Relaxed surfaces of NiLiAl2 (Fm-3m)

Miller indices refer to the conventional cell with roughly a = 5.8 Å. A slab's termination, or an adsorbate's site, needn't be the most stable one. Unless it was free, the lattice is the bulk crystal's, which may come from another functional.

A (110) slab (8 Al, 4 Li and 4 Ni atoms), relaxed in RPBE:
16
Lattice="4.1996 0 0 0 5.9391 0 0 0 20.3594" pbc="T T F"
Li 0 2.97 5.944
Ni 0 0 7.14
Al 2.1 1.49 7.058
Al 2.1 4.449 7.058
Al 0 1.576 8.975
Al 0 4.363 8.975
Li 2.1 0 9.207
Ni 2.1 2.97 9.299
Ni 0 0 11.06
Li 0 2.97 11.152
Al 2.1 1.394 11.384
Al 2.1 4.545 11.384
Ni 2.1 2.97 13.22
Al 0 1.48 13.301
Al 0 4.459 13.301
Li 2.1 0 14.416

A (110) slab with CO added as an adsorbate (16 Al, 1 C, 8 Li, 8 Ni and 1 O atoms), relaxed in RPBE with the first 16 atoms held:
34
Lattice="4.1996 5.9391 0 -4.1996 5.9391 0 0 0 20.3594" pbc="T T F"
Li 0 2.97 4.694
Li 0 8.909 4.694
Al -2.1 4.449 5.808
Al 2.1 4.449 5.808
Al -2.1 7.429 5.808
Al 2.1 7.429 5.808
Ni 0 0 5.89
Ni 0 5.939 5.89
Al 0 1.576 7.725
Al 0 4.363 7.725
Al 0 7.515 7.725
Al 0 10.302 7.725
Ni -2.1 2.97 8.049
Ni 2.1 2.97 8.049
Li -2.1 5.939 7.957
Li 2.1 5.939 7.957
Ni 0 0 9.797
Ni 0 5.939 9.797
Li -0.003 2.97 9.916
Li 0.003 8.909 9.916
Al 2.1 4.552 10.092
Al -2.1 7.326 10.092
Al -2.1 4.529 10.159
Al 2.1 7.35 10.159
Ni 2.1 2.97 11.931
Al 0.068 1.423 12.018
Al 0.068 4.516 12.018
Al -0.068 7.362 12.018
Al -0.068 10.455 12.018
Ni -2.1 2.97 12.195
Li -2.099 5.84 13.241
Li 2.1 6.038 13.241
C -2.099 2.97 13.97
O -2.099 2.97 15.142
